Relaxed structures: Fm-3m PbSe(100) on Fm-3m CaO(100)

5 cells of PbSe(100) on 8 of CaO(100), with [031] along [001]; the film is strained by −1.3% and −1.3% in the plane and +0.6% along its normal. The learned potential PET-MAD placed the film on the substrate, for up to three pairs of terminations. DFT then relaxed up to 6 Å on each side of the interface, with the rest of the substrate held and the rest of the film rigid, and the same atoms of each slab alone.

The interface (64 Ca, 64 O, 40 Pb and 40 Se atoms), relaxed in r2SCAN+rVV10:
208
Lattice="6.7783 6.7783 0 -6.7783 6.7783 0 0 0 56" pbc="T T F"
O -0.001 3.386 7.346
Ca -1.694 5.081 7.315
Ca 1.696 5.081 7.315
O -3.39 6.775 7.346
O -0.001 6.775 7.346
O 3.389 6.775 7.346
Ca -5.083 8.47 7.315
Ca -1.694 8.47 7.315
Ca 1.696 8.47 7.315
Ca 5.085 8.47 7.315
O -3.39 10.165 7.346
O -0.001 10.165 7.346
O 3.389 10.165 7.346
Ca -1.694 11.859 7.315
Ca 1.696 11.859 7.315
O -0.001 13.554 7.346
O -1.695 1.694 9.691
O 1.694 1.694 9.691
Ca -3.388 3.388 9.681
Ca 0.001 3.388 9.681
O -5.085 5.084 9.691
O -1.695 5.084 9.691
O 1.694 5.084 9.691
O 5.083 5.084 9.691
Ca -6.778 6.777 9.681
Ca -3.389 6.777 9.681
Ca 0.001 6.777 9.681
Ca 3.39 6.777 9.681
O -1.695 8.473 9.691
O 1.694 8.473 9.691
Ca -3.388 10.166 9.681
Ca 0.001 10.166 9.681
O 0 0 12.073
Ca -1.695 1.695 12.073
Ca 1.695 1.695 12.073
O -3.389 3.389 12.073
O 0 3.389 12.073
O 3.389 3.389 12.073
Ca -5.084 5.084 12.073
Ca -1.695 5.084 12.073
Ca 1.695 5.084 12.073
Ca 5.084 5.084 12.073
O -3.389 6.778 12.073
O 0 6.778 12.073
O 3.389 6.778 12.073
Ca -1.695 8.473 12.073
Ca 1.695 8.473 12.073
O 0 10.168 12.073
Ca 0 0 14.47
O -1.695 1.695 14.47
O 1.695 1.695 14.47
Ca -3.389 3.389 14.47
Ca 0 3.389 14.47
Ca 3.389 3.389 14.47
O -5.084 5.084 14.47
O -1.695 5.084 14.47
O 1.695 5.084 14.47
O 5.084 5.084 14.47
Ca -3.389 6.778 14.47
Ca 0 6.778 14.47
Ca 3.389 6.778 14.47
O -1.695 8.473 14.47
O 1.695 8.473 14.47
Ca 0 10.168 14.47
O 0 0 16.866
Ca -1.695 1.695 16.866
Ca 1.695 1.695 16.866
O -3.389 3.389 16.866
O 0 3.389 16.866
O 3.389 3.389 16.866
Ca -5.084 5.084 16.866
Ca -1.695 5.084 16.866
Ca 1.695 5.084 16.866
Ca 5.084 5.084 16.866
O -3.389 6.778 16.866
O 0 6.778 16.866
O 3.389 6.778 16.866
Ca -1.695 8.473 16.866
Ca 1.695 8.473 16.866
O 0 10.168 16.866
Ca 0 0 19.262
O -1.695 1.695 19.262
O 1.695 1.695 19.262
Ca -3.389 3.389 19.262
Ca 0 3.389 19.262
Ca 3.389 3.389 19.262
O -5.084 5.084 19.262
O -1.695 5.084 19.262
O 1.695 5.084 19.262
O 5.084 5.084 19.262
Ca -3.389 6.778 19.262
Ca 0 6.778 19.262
Ca 3.389 6.778 19.262
O -1.695 8.473 19.262
O 1.695 8.473 19.262
Ca 0 10.168 19.262
O -0.018 3.382 21.637
O 3.385 3.407 21.628
Ca -1.695 5.079 21.647
Ca 5.082 5.089 21.645
O -3.371 6.777 21.637
Ca -5.085 8.469 21.604
O 0.002 13.54 21.643
Ca -5.068 5.076 21.665
Ca 1.676 5.094 21.65
O 0.008 6.808 21.682
O 3.358 6.794 21.686
Ca -1.686 8.49 21.65
Ca 1.692 8.476 21.67
Ca 5.073 8.456 21.665
O 3.377 10.139 21.692
O 0.029 10.163 21.686
O -1.686 5.077 23.948
O 5.069 5.09 23.944
O -5.074 8.468 23.853
Ca 0.009 3.338 23.988
Ca 3.337 3.394 23.967
O -5.02 5.107 23.994
O 1.63 5.066 23.952
Ca -6.729 6.778 24.003
Ca -3.375 6.832 23.988
O 5.1 8.41 23.992
O -1.714 8.54 23.953
Ca -3.314 3.429 24.104
Ca -0.078 6.739 24.079
Ca 3.412 6.701 24.093
Ca -0.057 10.246 24.089
O 1.673 8.477 24.368
Pb 1.574 8.502 26.768
Se 1.511 1.749 27.143
Se 2.912 5.814 27.14
Se -1.185 7.137 27.123
Se 0.137 11.226 27.136
Se -2.549 3.133 27.154
Pb -4.001 5.741 27.223
Pb 5.535 7.25 27.225
Pb 0.216 4.527 27.252
Pb -2.467 9.807 27.255
Pb 1.511 1.742 30.097
Se 0.163 4.459 30.123
Se -3.91 5.812 30.118
Pb 2.861 5.869 30.138
Pb -1.145 7.18 30.125
Se 5.583 7.172 30.124
Se -2.548 9.877 30.117
Pb 0.182 11.188 30.141
Pb -2.605 3.085 30.157
Se 1.516 8.524 30.211
Se 1.514 1.744 33.276
Se -2.553 3.1 33.276
Pb 0.158 4.456 33.276
Pb -3.909 5.811 33.276
Se 2.87 5.811 33.276
Se -1.197 7.167 33.276
Pb 5.581 7.167 33.276
Pb 1.514 8.523 33.276
Pb -2.553 9.878 33.276
Se 0.158 11.234 33.276
Pb 1.514 1.744 36.367
Pb -2.553 3.1 36.367
Se 0.158 4.456 36.367
Se -3.909 5.811 36.367
Pb 2.87 5.811 36.367
Pb -1.197 7.167 36.367
Se 5.581 7.167 36.367
Se 1.514 8.523 36.367
Se -2.553 9.878 36.367
Pb 0.158 11.234 36.367
Se 1.514 1.744 39.457
Se -2.553 3.1 39.457
Pb 0.158 4.456 39.457
Pb -3.909 5.811 39.457
Se 2.87 5.811 39.457
Se -1.197 7.167 39.457
Pb 5.581 7.167 39.457
Pb 1.514 8.523 39.457
Pb -2.553 9.878 39.457
Se 0.158 11.234 39.457
Pb 1.514 1.744 42.548
Pb -2.553 3.1 42.548
Se 0.158 4.456 42.548
Se -3.909 5.811 42.548
Pb 2.87 5.811 42.548
Pb -1.197 7.167 42.548
Se 5.581 7.167 42.548
Se 1.514 8.523 42.548
Se -2.553 9.878 42.548
Pb 0.158 11.234 42.548
Se 1.516 1.741 45.744
Se -2.551 3.097 45.744
Se 2.871 5.808 45.744
Se -1.196 7.164 45.744
Se 0.16 11.231 45.744
Pb 0.158 4.456 45.753
Pb -3.909 5.811 45.753
Pb 5.581 7.167 45.753
Pb 1.514 8.523 45.753
Pb -2.553 9.878 45.753
Pb 1.504 1.75 48.646
Pb -2.563 3.106 48.646
Pb 2.86 5.817 48.646
Pb -1.207 7.173 48.646
Pb 0.148 11.24 48.646
Se 0.158 4.454 48.665
Se -3.909 5.809 48.665
Se 5.581 7.165 48.665
Se 1.514 8.521 48.665
Se -2.553 9.876 48.665

The strained slab of Fm-3m PbSe(100) alone (40 Pb and 40 Se atoms), relaxed in r2SCAN+rVV10:
80
Lattice="6.7783 6.7783 0 -6.7783 6.7783 0 0 0 34.56" pbc="T T F"
Se 1.495 1.75 6.515
Se -2.572 3.106 6.515
Se 2.85 5.817 6.515
Se -1.217 7.173 6.515
Se 0.139 11.24 6.515
Pb 0.138 4.463 6.577
Pb -3.929 5.818 6.577
Pb 5.56 7.174 6.577
Pb 1.493 8.53 6.577
Pb -2.574 9.885 6.577
Pb 1.494 1.75 9.463
Pb -2.573 3.106 9.463
Se 0.139 4.461 9.492
Se -3.928 5.817 9.492
Pb 2.85 5.817 9.463
Pb -1.217 7.173 9.463
Se 5.562 7.173 9.492
Se 1.495 8.528 9.492
Se -2.572 9.884 9.492
Pb 0.138 11.24 9.463
Se 1.496 1.75 12.646
Se -2.571 3.106 12.646
Pb 0.14 4.462 12.646
Pb -3.927 5.817 12.646
Se 2.851 5.817 12.646
Se -1.216 7.173 12.646
Pb 5.563 7.173 12.646
Pb 1.496 8.528 12.646
Pb -2.571 9.884 12.646
Se 0.14 11.24 12.646
Pb 1.496 1.75 15.737
Pb -2.571 3.106 15.737
Se 0.14 4.462 15.737
Se -3.927 5.817 15.737
Pb 2.851 5.817 15.737
Pb -1.216 7.173 15.737
Se 5.563 7.173 15.737
Se 1.496 8.528 15.737
Se -2.571 9.884 15.737
Pb 0.14 11.24 15.737
Se 1.496 1.75 18.827
Se -2.571 3.106 18.827
Pb 0.14 4.462 18.827
Pb -3.927 5.817 18.827
Se 2.851 5.817 18.827
Se -1.216 7.173 18.827
Pb 5.563 7.173 18.827
Pb 1.496 8.528 18.827
Pb -2.571 9.884 18.827
Se 0.14 11.24 18.827
Pb 1.496 1.75 21.918
Pb -2.571 3.106 21.918
Se 0.14 4.462 21.918
Se -3.927 5.817 21.918
Pb 2.851 5.817 21.918
Pb -1.216 7.173 21.918
Se 5.563 7.173 21.918
Se 1.496 8.528 21.918
Se -2.571 9.884 21.918
Pb 0.14 11.24 21.918
Se 1.497 1.747 25.114
Se -2.57 3.102 25.114
Pb 0.14 4.461 25.123
Pb -3.927 5.817 25.123
Se 2.853 5.814 25.114
Se -1.214 7.169 25.114
Pb 5.562 7.173 25.123
Pb 1.495 8.528 25.123
Pb -2.572 9.884 25.123
Se 0.141 11.236 25.114
Pb 1.486 1.756 28.017
Pb -2.581 3.112 28.017
Se 0.14 4.459 28.035
Se -3.927 5.815 28.035
Pb 2.841 5.823 28.017
Pb -1.226 7.179 28.017
Se 5.563 7.171 28.035
Se 1.496 8.526 28.035
Se -2.571 9.882 28.035
Pb 0.13 11.246 28.017
